Relaxed structures: Si/Si0.875Sn0.125 on Ge(001)

Each layer is strained to the substrate's lattice, and an alloy is one quasirandom cell.

A superlattice of the two layers (Si91Sn5), relaxed in r2SCAN:
96
Lattice="7.9903 0 0 0 7.9903 0 0 0 32.2919" pbc="T T T"
Si 7.977 0.004 0.617
Si 7.98 3.998 0.608
Si 4.001 4.122 0.694
Si 4.004 7.869 0.705
Si 1.979 4.018 1.962
Si 6.008 4.022 1.977
Si 1.978 7.972 1.966
Si 6.008 7.967 1.986
Si 2 2 3.268
Si 5.988 2.001 3.276
Si 1.967 5.994 3.31
Si 6.021 5.993 3.325
Si 0 1.999 4.599
Si 3.993 1.999 4.602
Si 3.991 5.993 4.607
Si 0.002 5.993 4.656
Si 0.001 0.011 5.944
Si 3.993 0.002 5.929
Si 0.001 3.985 5.945
Si 3.993 3.994 5.93
Si 2 0.004 7.259
Si 5.99 0.004 7.258
Si 2 3.99 7.259
Si 5.99 3.99 7.258
Si 2.001 1.997 8.582
Si 5.99 1.997 8.583
Si 1.998 5.991 8.577
Si 5.993 5.992 8.578
Si 0.002 1.997 9.901
Si 3.994 1.997 9.9
Si 0.002 5.99 9.902
Si 3.994 5.99 9.9
Si 3.993 0.002 11.218
Si 0.002 3.992 11.227
Si 3.994 3.989 11.221
Si 0.003 7.989 11.223
Si 2.002 0 12.548
Si 5.989 0.001 12.533
Si 5.99 3.988 12.542
Si 2.003 3.989 12.55
Si 5.983 5.994 13.844
Si 2 1.993 13.881
Si 5.994 1.989 13.868
Si 2.008 5.991 13.864
Si 7.98 5.992 15.144
Si 4.004 1.989 15.202
Si 7.985 1.989 15.202
Si 4.008 5.992 15.197
Si 4.014 3.991 16.517
Si 7.976 4.024 16.478
Si 4.005 7.985 16.536
Si 7.986 7.951 16.498
Si 1.981 4.018 17.775
Si 1.982 7.955 17.827
Si 6.015 4.007 17.855
Si 6.015 7.966 17.86
Si 1.881 2.019 19.033
Si 6.115 1.991 19.143
Si 2.007 5.954 19.175
Si 5.989 5.985 19.231
Si 0.06 2.013 20.513
Sn 3.944 2.01 20.52
Si 0.03 5.967 20.511
Si 3.969 5.957 20.574
Si 0.142 7.973 21.786
Si 0.034 4.005 21.888
Si 3.844 7.879 21.932
Si 3.978 4.079 22.033
Sn 6.03 0.069 23.227
Si 6.04 3.941 23.233
Si 1.963 4.029 23.335
Si 1.947 7.948 23.326
Si 1.884 1.998 24.603
Si 6.122 2.128 24.699
Si 1.968 5.988 24.746
Sn 5.998 5.889 24.859
Si 0.035 2.031 26.098
Sn 3.976 2.024 26.104
Si 0.14 5.984 26.217
Si 3.841 5.979 26.234
Si 0.027 0.007 27.459
Si 0.057 4.007 27.502
Si 3.941 4.09 27.634
Si 3.967 7.906 27.589
Si 6.033 4.038 28.828
Si 6.032 7.957 28.82
Si 1.956 4.006 28.931
Si 1.955 7.989 28.878
Si 6.107 2 30.086
Si 1.879 1.991 30.172
Si 6.025 5.999 30.221
Si 1.964 6.008 30.25
Sn 4.014 1.996 31.565
Si 7.968 1.996 31.555
Si 4 6.002 31.551
Si 7.982 6.001 31.59
